Relaxed structures from a DFT study of SiH2SiH2 adsorbed on Ni/Si-terminated NiSi(111)

They can include metastable forms and reference structures, such as a clean host or a free molecule. Learned potentials proposed many of the starting structures, and made any amorphous part.

A slab (H4Ni42Si50), relaxed in rev-vdW-DF2 with the first 51 atoms held:
96
Lattice="12.2077 0 0 -3.6401 9.4845 0 0 0 25" pbc="T T F"
Si 10.925 0.632 6
Si 5.643 3.794 6
Si 0.36 6.955 6
Ni 10.224 2.833 6.214
Ni 4.942 5.995 6.214
Ni -0.341 9.156 6.214
Si 5.426 0.475 6.349
Si 0.144 3.637 6.349
Si 7.069 6.798 6.349
Si 1.746 1.488 6.425
Si 8.671 4.65 6.425
Si 3.389 7.811 6.425
Ni 3.874 2.291 6.56
Ni -1.409 5.453 6.56
Ni 5.516 8.614 6.56
Si 8.455 1.331 6.774
Si 3.172 4.492 6.774
Si -2.11 7.654 6.774
Ni 6.365 2.25 7.511
Ni 1.083 5.412 7.511
Ni 8.008 8.573 7.511
Ni -0.119 1.743 7.78
Ni 6.806 4.905 7.78
Ni 1.523 8.066 7.78
Si 9.998 2.662 8.517
Si 4.716 5.824 8.517
Si -0.567 8.985 8.517
Ni 2.372 1.702 8.731
Ni 9.297 4.863 8.731
Ni 4.015 8.025 8.731
Si 6.102 0.357 8.942
Si 4.499 2.505 8.866
Si 0.82 3.518 8.942
Si -0.783 5.667 8.866
Si 7.745 6.68 8.942
Si 6.142 8.828 8.866
Ni 8.229 1.16 9.077
Ni 2.947 4.321 9.077
Ni -2.336 7.483 9.077
Si 0.603 0.2 9.291
Si 7.528 3.361 9.291
Si 2.246 6.522 9.291
Ni 10.721 1.119 10.028
Ni 5.438 4.28 10.028
Ni 0.156 7.441 10.028
Ni 4.236 0.612 10.296
Ni -1.046 3.773 10.296
Ni 5.879 6.934 10.296
Si 2.147 1.531 11.033
Si 9.072 4.692 11.033
Si 3.789 7.854 11.033
Ni 6.724 0.572 11.22
Ni 8.373 6.88 11.197
Ni 1.423 3.729 11.263
Si 8.864 1.368 11.397
Si 3.571 4.524 11.415
Si -1.706 7.69 11.404
Si 5.162 2.375 11.465
Si -0.12 5.545 11.466
Si 6.823 8.69 11.47
Ni 0.379 0.015 11.582
Ni 7.304 3.198 11.603
Ni 2.018 6.343 11.581
Si -0.328 2.223 11.79
Si 1.327 8.559 11.792
Si 6.603 5.396 11.859
Ni -0.79 9.48 12.539
Ni 9.762 3.147 12.583
Ni 4.486 6.314 12.584
Ni -2.013 5.806 12.815
Ni 4.92 8.944 12.79
Ni 3.263 2.628 12.853
Si 6.553 0.326 13.611
Si 8.218 6.717 13.562
Ni 5.672 2.537 13.68
Si 1.213 3.483 13.663
Ni 0.423 5.715 13.681
Ni 7.381 8.901 13.71
Si 0.958 0.103 13.94
Si 2.551 6.38 13.945
Si 9.509 1.207 14.001
Ni -0.513 1.904 13.983
Si 7.838 3.003 13.957
Si 4.18 4.407 14.006
Si -1.071 7.59 14.019
Ni 1.144 8.214 13.986
Ni 6.397 5.122 14.139
Si 5.807 7.368 14.224
Si 4.17 0.923 14.261
Si -1.178 4.167 14.288
H 6.727 5.406 15.789
Si 7.786 4.212 15.953
Si 10.048 4.714 16.374
H -1.884 6.154 16.68
H 7.117 3.36 16.988
H 10.471 3.873 17.54

A slab (H4Ni42Si50), relaxed in rev-vdW-DF2 with the first 51 atoms held:
96
Lattice="12.2077 0 0 -3.6401 9.4845 0 0 0 25" pbc="T T F"
Si 10.925 0.632 6
Si 5.643 3.794 6
Si 0.36 6.955 6
Ni 10.224 2.833 6.214
Ni 4.942 5.995 6.214
Ni -0.341 9.156 6.214
Si 5.426 0.475 6.349
Si 0.144 3.637 6.349
Si 7.069 6.798 6.349
Si 1.746 1.488 6.425
Si 8.671 4.65 6.425
Si 3.389 7.811 6.425
Ni 3.874 2.291 6.56
Ni -1.409 5.453 6.56
Ni 5.516 8.614 6.56
Si 8.455 1.331 6.774
Si 3.172 4.492 6.774
Si -2.11 7.654 6.774
Ni 6.365 2.25 7.511
Ni 1.083 5.412 7.511
Ni 8.008 8.573 7.511
Ni -0.119 1.743 7.78
Ni 6.806 4.905 7.78
Ni 1.523 8.066 7.78
Si 9.998 2.662 8.517
Si 4.716 5.824 8.517
Si -0.567 8.985 8.517
Ni 2.372 1.702 8.731
Ni 9.297 4.863 8.731
Ni 4.015 8.025 8.731
Si 6.102 0.357 8.942
Si 4.499 2.505 8.866
Si 0.82 3.518 8.942
Si -0.783 5.667 8.866
Si 7.745 6.68 8.942
Si 6.142 8.828 8.866
Ni 8.229 1.16 9.077
Ni 2.947 4.321 9.077
Ni -2.336 7.483 9.077
Si 0.603 0.2 9.291
Si 7.528 3.361 9.291
Si 2.246 6.522 9.291
Ni 10.721 1.119 10.028
Ni 5.438 4.28 10.028
Ni 0.156 7.441 10.028
Ni 4.236 0.612 10.296
Ni -1.046 3.773 10.296
Ni 5.879 6.934 10.296
Si 2.147 1.531 11.033
Si 9.072 4.692 11.033
Si 3.789 7.854 11.033
Ni 6.724 0.561 11.227
Ni 1.434 3.723 11.213
Ni 8.367 6.884 11.234
Si 8.856 1.364 11.403
Si 3.573 4.509 11.412
Si -1.703 7.685 11.392
Si 5.163 2.371 11.496
Si -0.112 5.544 11.453
Si 6.817 8.699 11.455
Ni 0.388 0.033 11.61
Ni 7.302 3.176 11.581
Ni 2.019 6.333 11.582
Si 6.599 5.388 11.798
Si 1.323 8.555 11.794
Si -0.332 2.233 11.851
Ni 4.489 6.305 12.537
Ni -0.798 9.468 12.541
Ni 9.755 3.15 12.579
Ni 3.264 2.63 12.848
Ni -2.013 5.804 12.803
Ni 4.929 8.933 12.84
Si 6.544 0.302 13.627
Si 1.252 3.538 13.576
Si 8.185 6.607 13.63
Ni 5.708 2.531 13.725
Ni 0.435 5.722 13.69
Ni 7.352 8.832 13.67
Si 2.583 6.385 13.941
Si 9.471 1.224 13.973
Si 7.841 3.229 13.958
Si 4.197 4.417 14.034
Ni 6.406 5.037 13.992
Si -1.041 7.542 14.014
Ni 1.151 8.205 13.984
Si -2.69 9.344 14
Ni -0.521 1.91 14.131
Si 4.161 0.926 14.234
Si -1.189 4.216 14.223
Si 5.821 7.239 14.247
Si 0.745 1.198 15.947
Si -0.994 3.021 16.209
H 1.996 1.891 16.393
H 0.246 0.286 17.026
H 10.004 2.583 16.966
H -0.066 3.782 17.107

A slab (H4Ni42Si50), relaxed in rev-vdW-DF2 with the first 51 atoms held:
96
Lattice="12.2077 0 0 -3.6401 9.4845 0 0 0 25" pbc="T T F"
Si 10.925 0.632 6
Si 5.643 3.794 6
Si 0.36 6.955 6
Ni 10.224 2.833 6.214
Ni 4.942 5.995 6.214
Ni -0.341 9.156 6.214
Si 5.426 0.475 6.349
Si 0.144 3.637 6.349
Si 7.069 6.798 6.349
Si 1.746 1.488 6.425
Si 8.671 4.65 6.425
Si 3.389 7.811 6.425
Ni 3.874 2.291 6.56
Ni -1.409 5.453 6.56
Ni 5.516 8.614 6.56
Si 8.455 1.331 6.774
Si 3.172 4.492 6.774
Si -2.11 7.654 6.774
Ni 6.365 2.25 7.511
Ni 1.083 5.412 7.511
Ni 8.008 8.573 7.511
Ni -0.119 1.743 7.78
Ni 6.806 4.905 7.78
Ni 1.523 8.066 7.78
Si 9.998 2.662 8.517
Si 4.716 5.824 8.517
Si -0.567 8.985 8.517
Ni 2.372 1.702 8.731
Ni 9.297 4.863 8.731
Ni 4.015 8.025 8.731
Si 6.102 0.357 8.942
Si 4.499 2.505 8.866
Si 0.82 3.518 8.942
Si -0.783 5.667 8.866
Si 7.745 6.68 8.942
Si 6.142 8.828 8.866
Ni 8.229 1.16 9.077
Ni 2.947 4.321 9.077
Ni -2.336 7.483 9.077
Si 0.603 0.2 9.291
Si 7.528 3.361 9.291
Si 2.246 6.522 9.291
Ni 10.721 1.119 10.028
Ni 5.438 4.28 10.028
Ni 0.156 7.441 10.028
Ni 4.236 0.612 10.296
Ni -1.046 3.773 10.296
Ni 5.879 6.934 10.296
Si 2.147 1.531 11.033
Si 9.072 4.692 11.033
Si 3.789 7.854 11.033
Ni 6.714 0.556 11.246
Ni 1.439 3.721 11.219
Ni 8.363 6.893 11.238
Si 8.856 1.345 11.411
Si 3.569 4.505 11.423
Si -1.701 7.669 11.418
Si 5.161 2.372 11.455
Si -0.113 5.527 11.5
Si 6.814 8.703 11.472
Ni 0.379 0.007 11.579
Ni 7.313 3.172 11.572
Ni 2.022 6.323 11.551
Si 6.631 5.389 11.747
Si -0.305 2.228 11.793
Si 1.306 8.538 11.804
Ni 9.787 3.134 12.529
Ni 4.473 6.262 12.609
Ni -0.814 9.47 12.558
Ni 4.927 8.934 12.832
Ni 3.293 2.634 12.865
Ni -2 5.779 12.865
Si 6.552 0.242 13.641
Ni 5.772 2.487 13.648
Si 1.289 3.467 13.634
Si 8.173 6.635 13.642
Ni 0.47 5.71 13.72
Ni 7.346 8.845 13.706
Si 0.91 0.043 13.945
Si 7.899 3.145 13.943
Ni 6.506 4.971 13.899
Si 2.572 6.578 13.861
Si 9.515 1.224 14.016
Ni -0.493 1.871 13.981
Si -1.099 7.562 14.035
Ni 1.071 8.254 14.012
Si 4.285 4.337 14.083
Si 4.199 0.968 14.219
Si -1.063 4.079 14.225
Si 5.786 7.24 14.277
Si 3.913 4.864 16.368
Si 5.095 6.904 16.51
H 2.478 4.972 16.785
H 4.267 8.051 17.007
H 4.557 3.79 17.198
H 6.301 6.768 17.387

A slab (H4Ni42Si50), relaxed in rev-vdW-DF2 with the first 51 atoms held:
96
Lattice="12.2077 0 0 -3.6401 9.4845 0 0 0 25" pbc="T T F"
Si 10.925 0.632 6
Si 5.643 3.794 6
Si 0.36 6.955 6
Ni 10.224 2.833 6.214
Ni 4.942 5.995 6.214
Ni -0.341 9.156 6.214
Si 5.426 0.475 6.349
Si 0.144 3.637 6.349
Si 7.069 6.798 6.349
Si 1.746 1.488 6.425
Si 8.671 4.65 6.425
Si 3.389 7.811 6.425
Ni 3.874 2.291 6.56
Ni -1.409 5.453 6.56
Ni 5.516 8.614 6.56
Si 8.455 1.331 6.774
Si 3.172 4.492 6.774
Si -2.11 7.654 6.774
Ni 6.365 2.25 7.511
Ni 1.083 5.412 7.511
Ni 8.008 8.573 7.511
Ni -0.119 1.743 7.78
Ni 6.806 4.905 7.78
Ni 1.523 8.066 7.78
Si 9.998 2.662 8.517
Si 4.716 5.824 8.517
Si -0.567 8.985 8.517
Ni 2.372 1.702 8.731
Ni 9.297 4.863 8.731
Ni 4.015 8.025 8.731
Si 6.102 0.357 8.942
Si 4.499 2.505 8.866
Si 0.82 3.518 8.942
Si -0.783 5.667 8.866
Si 7.745 6.68 8.942
Si 6.142 8.828 8.866
Ni 8.229 1.16 9.077
Ni 2.947 4.321 9.077
Ni -2.336 7.483 9.077
Si 0.603 0.2 9.291
Si 7.528 3.361 9.291
Si 2.246 6.522 9.291
Ni 10.721 1.119 10.028
Ni 5.438 4.28 10.028
Ni 0.156 7.441 10.028
Ni 4.236 0.612 10.296
Ni -1.046 3.773 10.296
Ni 5.879 6.934 10.296
Si 2.147 1.531 11.033
Si 9.072 4.692 11.033
Si 3.789 7.854 11.033
Ni 6.704 0.548 11.249
Ni 1.443 3.708 11.223
Ni 8.365 6.884 11.222
Si 8.853 1.348 11.416
Si 3.582 4.516 11.408
Si -1.709 7.689 11.376
Si 5.16 2.383 11.465
Si -0.121 5.529 11.487
Si 6.803 8.694 11.495
Ni 0.38 0.014 11.585
Ni 7.3 3.165 11.58
Ni 2.01 6.316 11.571
Si -0.33 2.229 11.802
Si 6.609 5.388 11.788
Si 1.3 8.536 11.848
Ni 9.765 3.148 12.545
Ni 4.506 6.317 12.524
Ni -0.805 9.479 12.597
Ni 3.265 2.657 12.847
Ni -2.005 5.763 12.839
Ni 4.906 8.953 12.869
Si 6.511 0.322 13.625
Si 1.249 3.468 13.626
Si 8.18 6.629 13.617
Ni 5.719 2.556 13.688
Ni 7.354 8.879 13.719
Ni 0.455 5.721 13.779
Si 7.854 3.238 13.938
Si 2.61 6.415 13.864
Si -1.223 7.592 13.906
Si 0.902 0.155 13.959
Si 9.474 1.265 14.034
Ni -0.538 1.919 14.007
Si 4.211 4.433 14.034
Ni 6.417 5.051 13.983
Ni 1.047 8.205 14.134
Si 5.833 7.256 14.25
Si 4.134 1.05 14.273
Si -1.114 4.114 14.281
Si 0.618 6.745 15.903
Si 0.568 9.274 16.241
H -0.667 6.498 16.64
H 1.753 6.301 16.777
H -0.754 9.325 16.941
H 5.324 0.21 17.14

A slab (H4Ni42Si50), relaxed in rev-vdW-DF2 with the first 51 atoms held:
96
Lattice="12.2077 0 0 -3.6401 9.4845 0 0 0 25" pbc="T T F"
Si 10.925 0.632 6
Si 5.643 3.794 6
Si 0.36 6.955 6
Ni 10.224 2.833 6.214
Ni 4.942 5.995 6.214
Ni -0.341 9.156 6.214
Si 5.426 0.475 6.349
Si 0.144 3.637 6.349
Si 7.069 6.798 6.349
Si 1.746 1.488 6.425
Si 8.671 4.65 6.425
Si 3.389 7.811 6.425
Ni 3.874 2.291 6.56
Ni -1.409 5.453 6.56
Ni 5.516 8.614 6.56
Si 8.455 1.331 6.774
Si 3.172 4.492 6.774
Si -2.11 7.654 6.774
Ni 6.365 2.25 7.511
Ni 1.083 5.412 7.511
Ni 8.008 8.573 7.511
Ni -0.119 1.743 7.78
Ni 6.806 4.905 7.78
Ni 1.523 8.066 7.78
Si 9.998 2.662 8.517
Si 4.716 5.824 8.517
Si -0.567 8.985 8.517
Ni 2.372 1.702 8.731
Ni 9.297 4.863 8.731
Ni 4.015 8.025 8.731
Si 6.102 0.357 8.942
Si 4.499 2.505 8.866
Si 0.82 3.518 8.942
Si -0.783 5.667 8.866
Si 7.745 6.68 8.942
Si 6.142 8.828 8.866
Ni 8.229 1.16 9.077
Ni 2.947 4.321 9.077
Ni -2.336 7.483 9.077
Si 0.603 0.2 9.291
Si 7.528 3.361 9.291
Si 2.246 6.522 9.291
Ni 10.721 1.119 10.028
Ni 5.438 4.28 10.028
Ni 0.156 7.441 10.028
Ni 4.236 0.612 10.296
Ni -1.046 3.773 10.296
Ni 5.879 6.934 10.296
Si 2.147 1.531 11.033
Si 9.072 4.692 11.033
Si 3.789 7.854 11.033
Ni 6.718 0.559 11.226
Ni 1.426 3.722 11.26
Ni 8.336 6.882 11.34
Si 8.855 1.349 11.407
Si 3.573 4.491 11.418
Si -0.089 5.542 11.443
Si -1.704 7.671 11.396
Si 6.811 8.719 11.429
Si 5.151 2.365 11.473
Ni 0.389 0.007 11.565
Ni 7.299 3.151 11.551
Ni 2.027 6.327 11.58
Si -0.311 2.214 11.774
Si 1.328 8.546 11.789
Si 6.606 5.366 11.888
Ni 9.768 3.126 12.548
Ni -0.792 9.455 12.54
Ni 4.472 6.28 12.562
Ni -1.968 5.752 12.746
Ni 4.925 8.944 12.813
Ni 3.266 2.602 12.864
Si 6.549 0.263 13.63
Ni 5.71 2.477 13.687
Si 1.212 3.443 13.66
Ni 0.406 5.659 13.696
Ni 7.404 8.869 13.656
Si 8.45 6.799 13.826
Si 0.974 0.085 13.928
Si 7.845 3.119 13.873
Si 2.538 6.324 13.942
Si 9.514 1.211 14.013
Ni -0.508 1.856 13.956
Si 4.182 4.36 14.031
Si 5.908 7.261 14.024
Si -1.052 7.535 13.99
Ni 1.147 8.168 13.977
Ni 6.391 5 14.202
Si 4.179 0.886 14.253
Si -1.206 4.1 14.284
H 6.561 4.864 15.825
Si 8.021 5.649 15.836
Si 9.896 4.311 16.37
H 7.659 6.67 16.878
H 9.529 3 16.993
H -1.489 5.092 17.353
